Relaxed structures from a DFT study of Ta(HBr)(NH2)Br adsorbed on N-terminated ε-TaN(10-11)

They can include metastable forms and reference structures, such as a clean host or a free molecule. Learned potentials proposed many of the starting structures, and made any amorphous part.

A slab (Br2H3N49Ta49), relaxed in rev-vdW-DF2 with the first 56 atoms held:
103
Lattice="10.7408 0 0 0 10.4199 0 0 0 27.5" pbc="T T F"
N 3.712 1.023 6
N 9.083 3.628 6
N 3.712 6.233 6
N 9.083 8.838 6
Ta 5.541 0 6.553
Ta 0.17 2.605 6.553
Ta 5.541 5.21 6.553
Ta 0.17 7.815 6.553
Ta 2.224 0 6.961
N 7.594 0.559 6.961
Ta 7.594 2.605 6.961
N 2.224 3.164 6.961
Ta 2.224 5.21 6.961
N 7.594 5.769 6.961
Ta 7.594 7.815 6.961
N 2.224 8.374 6.961
Ta 9.648 0 7.369
Ta 4.277 2.605 7.369
Ta 9.648 5.21 7.369
Ta 4.277 7.815 7.369
N 0.735 1.023 7.922
N 6.106 3.628 7.922
N 0.735 6.233 7.922
N 6.106 8.838 7.922
N 5.292 1.023 8.447
N 10.662 3.628 8.447
N 5.292 6.233 8.447
N 10.662 8.838 8.447
Ta 7.12 0 9
Ta 1.75 2.605 9
Ta 7.12 5.21 9
Ta 1.75 7.815 9
Ta 3.803 0 9.408
N 9.174 0.559 9.408
Ta 9.174 2.605 9.408
N 3.803 3.164 9.408
Ta 3.803 5.21 9.408
N 9.174 5.769 9.408
Ta 9.174 7.815 9.408
N 3.803 8.374 9.408
Ta 0.486 0 9.816
Ta 5.857 2.605 9.816
Ta 0.486 5.21 9.816
Ta 5.857 7.815 9.816
N 2.315 1.023 10.369
N 7.685 3.628 10.369
N 2.315 6.233 10.369
N 7.685 8.838 10.369
N 6.872 1.023 10.894
N 1.501 3.628 10.894
N 6.872 6.233 10.894
N 1.501 8.838 10.894
Ta 8.7 0 11.447
Ta 3.33 2.605 11.447
Ta 8.7 5.21 11.447
Ta 3.33 7.815 11.447
N 0.022 0.562 11.835
Ta 5.396 5.186 11.849
N 5.378 8.364 11.847
Ta 0.02 2.595 11.856
N 5.383 3.147 11.859
N 0.015 5.77 11.857
Ta 0.022 7.81 11.86
Ta 5.386 10.407 11.851
Ta 7.439 2.611 12.267
Ta 2.075 5.211 12.265
Ta 7.427 7.807 12.262
Ta 2.074 10.407 12.283
N 3.895 1.011 12.814
N 9.273 3.629 12.807
N 3.915 6.222 12.788
N 9.25 8.834 12.781
N 8.402 1.011 13.341
N 3.042 3.605 13.331
N 8.421 6.222 13.341
N 3.058 8.8 13.355
Ta 10.275 0.031 13.873
Ta 4.992 2.599 13.936
Ta 10.346 5.247 13.937
Ta 4.983 7.806 13.924
N 1.598 0.584 14.345
Ta 1.488 2.636 14.272
N 7.012 3.196 14.319
Ta 6.873 5.207 14.27
N 1.653 5.799 14.324
Ta 1.526 7.806 14.295
N 6.996 8.364 14.336
Ta 6.859 10.388 14.252
Ta 9.107 2.646 14.609
Ta 3.732 5.232 14.597
Ta 9.082 7.87 14.584
Ta 3.709 10.386 14.702
N 5.427 0.971 15.131
N 0.017 3.629 15.149
N 5.378 6.173 15.166
N 10.721 8.862 15.288
Ta 1.024 10.272 16.227
N 3.066 0.402 16.724
H 3.27 1.385 16.945
H 3.519 10.247 17.441
Br 1.81 8.025 17.772
Br 10.668 0.639 18.353
H 1.115 8.157 19.072

A slab (Br2H3N49Ta49), relaxed in rev-vdW-DF2 with the first 56 atoms held:
103
Lattice="10.7408 0 0 0 10.4199 0 0 0 27.5" pbc="T T F"
N 3.712 1.023 6
N 9.083 3.628 6
N 3.712 6.233 6
N 9.083 8.838 6
Ta 5.541 0 6.553
Ta 0.17 2.605 6.553
Ta 5.541 5.21 6.553
Ta 0.17 7.815 6.553
Ta 2.224 0 6.961
N 7.594 0.559 6.961
Ta 7.594 2.605 6.961
N 2.224 3.164 6.961
Ta 2.224 5.21 6.961
N 7.594 5.769 6.961
Ta 7.594 7.815 6.961
N 2.224 8.374 6.961
Ta 9.648 0 7.369
Ta 4.277 2.605 7.369
Ta 9.648 5.21 7.369
Ta 4.277 7.815 7.369
N 0.735 1.023 7.922
N 6.106 3.628 7.922
N 0.735 6.233 7.922
N 6.106 8.838 7.922
N 5.292 1.023 8.447
N 10.662 3.628 8.447
N 5.292 6.233 8.447
N 10.662 8.838 8.447
Ta 7.12 0 9
Ta 1.75 2.605 9
Ta 7.12 5.21 9
Ta 1.75 7.815 9
Ta 3.803 0 9.408
N 9.174 0.559 9.408
Ta 9.174 2.605 9.408
N 3.803 3.164 9.408
Ta 3.803 5.21 9.408
N 9.174 5.769 9.408
Ta 9.174 7.815 9.408
N 3.803 8.374 9.408
Ta 0.486 0 9.816
Ta 5.857 2.605 9.816
Ta 0.486 5.21 9.816
Ta 5.857 7.815 9.816
N 2.315 1.023 10.369
N 7.685 3.628 10.369
N 2.315 6.233 10.369
N 7.685 8.838 10.369
N 6.872 1.023 10.894
N 1.501 3.628 10.894
N 6.872 6.233 10.894
N 1.501 8.838 10.894
Ta 8.7 0 11.447
Ta 3.33 2.605 11.447
Ta 8.7 5.21 11.447
Ta 3.33 7.815 11.447
N 0.023 0.57 11.807
Ta 5.382 10.412 11.839
Ta 0.012 2.603 11.855
N 5.386 3.158 11.858
Ta 5.39 5.197 11.856
N 0.013 5.769 11.866
Ta 0.014 7.813 11.868
N 5.378 8.374 11.856
Ta 7.456 2.621 12.278
Ta 2.065 5.215 12.268
Ta 7.436 7.802 12.257
Ta 2.081 10.405 12.262
N 3.922 1.018 12.796
N 9.267 3.634 12.818
N 3.895 6.23 12.79
N 9.258 8.841 12.792
N 8.416 1.006 13.29
N 3.041 3.605 13.344
N 8.418 6.197 13.373
N 3.01 8.784 13.358
Ta 10.358 0.037 13.853
Ta 5.005 2.599 13.947
Ta 10.372 5.198 13.941
Ta 4.952 7.837 13.918
N 1.657 0.571 14.297
Ta 1.498 2.583 14.258
N 7.005 3.2 14.327
Ta 6.842 5.206 14.265
N 1.629 5.863 14.317
Ta 1.4 7.881 14.329
N 6.959 8.363 14.267
Ta 7.003 10.378 14.414
Ta 3.766 0.024 14.607
Ta 3.713 5.245 14.591
Ta 8.997 7.88 14.641
Ta 9.075 2.488 14.705
N 0.031 3.562 15.14
N 5.404 0.96 15.181
N 5.346 6.188 15.16
N 10.653 8.959 15.34
Ta 9.198 10.291 16.315
N 8.882 1.94 16.823
H 7.923 2.101 17.161
Br 8.412 7.9 17.316
H 9.534 2.429 17.448
H 10.354 8.812 18.41
Br 0.299 10.081 18.685

A slab (Br2H3N49Ta49), relaxed in rev-vdW-DF2 with the first 56 atoms held:
103
Lattice="10.7408 0 0 0 10.4199 0 0 0 27.5" pbc="T T F"
N 3.712 1.023 6
N 9.083 3.628 6
N 3.712 6.233 6
N 9.083 8.838 6
Ta 5.541 0 6.553
Ta 0.17 2.605 6.553
Ta 5.541 5.21 6.553
Ta 0.17 7.815 6.553
Ta 2.224 0 6.961
N 7.594 0.559 6.961
Ta 7.594 2.605 6.961
N 2.224 3.164 6.961
Ta 2.224 5.21 6.961
N 7.594 5.769 6.961
Ta 7.594 7.815 6.961
N 2.224 8.374 6.961
Ta 9.648 0 7.369
Ta 4.277 2.605 7.369
Ta 9.648 5.21 7.369
Ta 4.277 7.815 7.369
N 0.735 1.023 7.922
N 6.106 3.628 7.922
N 0.735 6.233 7.922
N 6.106 8.838 7.922
N 5.292 1.023 8.447
N 10.662 3.628 8.447
N 5.292 6.233 8.447
N 10.662 8.838 8.447
Ta 7.12 0 9
Ta 1.75 2.605 9
Ta 7.12 5.21 9
Ta 1.75 7.815 9
Ta 3.803 0 9.408
N 9.174 0.559 9.408
Ta 9.174 2.605 9.408
N 3.803 3.164 9.408
Ta 3.803 5.21 9.408
N 9.174 5.769 9.408
Ta 9.174 7.815 9.408
N 3.803 8.374 9.408
Ta 0.486 0 9.816
Ta 5.857 2.605 9.816
Ta 0.486 5.21 9.816
Ta 5.857 7.815 9.816
N 2.315 1.023 10.369
N 7.685 3.628 10.369
N 2.315 6.233 10.369
N 7.685 8.838 10.369
N 6.872 1.023 10.894
N 1.501 3.628 10.894
N 6.872 6.233 10.894
N 1.501 8.838 10.894
Ta 8.7 0 11.447
Ta 3.33 2.605 11.447
Ta 8.7 5.21 11.447
Ta 3.33 7.815 11.447
N 0.022 0.565 11.836
N 5.379 8.365 11.849
Ta 0.019 2.596 11.852
N 5.383 3.145 11.86
Ta 5.397 5.185 11.85
N 0.015 5.769 11.857
Ta 0.024 7.809 11.861
Ta 5.384 10.407 11.852
Ta 7.436 2.61 12.266
Ta 2.075 5.211 12.266
Ta 7.429 7.807 12.264
Ta 2.074 10.409 12.282
N 3.893 1.014 12.809
N 9.273 3.629 12.806
N 3.916 6.221 12.789
N 9.255 8.834 12.785
N 8.399 1.01 13.341
N 3.043 3.605 13.328
N 8.422 6.222 13.347
N 3.058 8.8 13.353
Ta 10.276 0.032 13.876
Ta 4.984 2.588 13.939
Ta 10.347 5.24 13.937
Ta 4.984 7.802 13.923
N 1.593 0.583 14.324
Ta 1.502 2.624 14.271
N 7.004 3.187 14.32
Ta 6.876 5.201 14.27
N 1.654 5.796 14.329
Ta 1.535 7.804 14.296
N 6.994 8.369 14.339
Ta 6.855 10.391 14.258
Ta 9.097 2.645 14.603
Ta 3.732 5.231 14.597
Ta 9.081 7.874 14.589
Ta 3.689 10.373 14.712
N 5.41 0.962 15.137
N 0.018 3.615 15.149
N 5.381 6.169 15.164
N 0.009 8.846 15.273
Ta 1.018 10.236 16.255
N 3.105 0.168 16.772
H 3.397 1.066 17.176
H 3.481 9.842 17.365
Br 0.778 2.338 17.828
Br 0.502 9.182 18.498
H 0.854 1.583 19.075

A slab (Br2H3N49Ta49), relaxed in rev-vdW-DF2 with the first 56 atoms held:
103
Lattice="10.7408 0 0 0 10.4199 0 0 0 27.5" pbc="T T F"
N 3.712 1.023 6
N 9.083 3.628 6
N 3.712 6.233 6
N 9.083 8.838 6
Ta 5.541 0 6.553
Ta 0.17 2.605 6.553
Ta 5.541 5.21 6.553
Ta 0.17 7.815 6.553
Ta 2.224 0 6.961
N 7.594 0.559 6.961
Ta 7.594 2.605 6.961
N 2.224 3.164 6.961
Ta 2.224 5.21 6.961
N 7.594 5.769 6.961
Ta 7.594 7.815 6.961
N 2.224 8.374 6.961
Ta 9.648 0 7.369
Ta 4.277 2.605 7.369
Ta 9.648 5.21 7.369
Ta 4.277 7.815 7.369
N 0.735 1.023 7.922
N 6.106 3.628 7.922
N 0.735 6.233 7.922
N 6.106 8.838 7.922
N 5.292 1.023 8.447
N 10.662 3.628 8.447
N 5.292 6.233 8.447
N 10.662 8.838 8.447
Ta 7.12 0 9
Ta 1.75 2.605 9
Ta 7.12 5.21 9
Ta 1.75 7.815 9
Ta 3.803 0 9.408
N 9.174 0.559 9.408
Ta 9.174 2.605 9.408
N 3.803 3.164 9.408
Ta 3.803 5.21 9.408
N 9.174 5.769 9.408
Ta 9.174 7.815 9.408
N 3.803 8.374 9.408
Ta 0.486 0 9.816
Ta 5.857 2.605 9.816
Ta 0.486 5.21 9.816
Ta 5.857 7.815 9.816
N 2.315 1.023 10.369
N 7.685 3.628 10.369
N 2.315 6.233 10.369
N 7.685 8.838 10.369
N 6.872 1.023 10.894
N 1.501 3.628 10.894
N 6.872 6.233 10.894
N 1.501 8.838 10.894
Ta 8.7 0 11.447
Ta 3.33 2.605 11.447
Ta 8.7 5.21 11.447
Ta 3.33 7.815 11.447
N 0.02 0.558 11.844
Ta 5.396 5.187 11.85
N 5.375 8.363 11.849
Ta 0.023 2.594 11.858
N 5.382 3.148 11.855
N 0.013 5.771 11.858
Ta 0.028 7.808 11.857
Ta 5.383 10.404 11.853
Ta 7.44 2.614 12.262
Ta 2.068 5.216 12.271
Ta 7.422 7.807 12.256
Ta 2.075 10.41 12.295
N 3.898 1.012 12.812
N 9.277 3.632 12.803
N 3.911 6.22 12.785
N 9.26 8.838 12.782
N 8.405 1.022 13.329
N 3.042 3.599 13.332
N 8.413 6.217 13.331
N 3.042 8.794 13.338
Ta 10.269 0.063 13.9
Ta 5 2.593 13.927
Ta 10.351 5.25 13.935
Ta 4.971 7.806 13.931
Ta 1.483 2.646 14.287
N 7.006 3.202 14.315
Ta 6.867 5.212 14.271
N 6.989 8.363 14.329
Ta 6.882 10.386 14.253
N 1.624 0.593 14.407
N 1.67 5.738 14.364
Ta 1.619 7.793 14.425
Ta 9.096 2.657 14.607
Ta 3.716 5.234 14.591
Ta 9.059 7.865 14.562
Ta 3.747 10.376 14.685
N 5.449 0.975 15.118
N 0.005 3.629 15.164
N 5.368 6.177 15.17
N 10.599 8.915 15.294
Ta 1.234 9.979 16.17
N 1.707 7.892 16.648
H 0.978 7.326 17.1
H 2.613 7.683 17.075
Br 3.391 0.332 17.414
Br 10.506 10.093 18.57
H 0.206 9.002 19.44
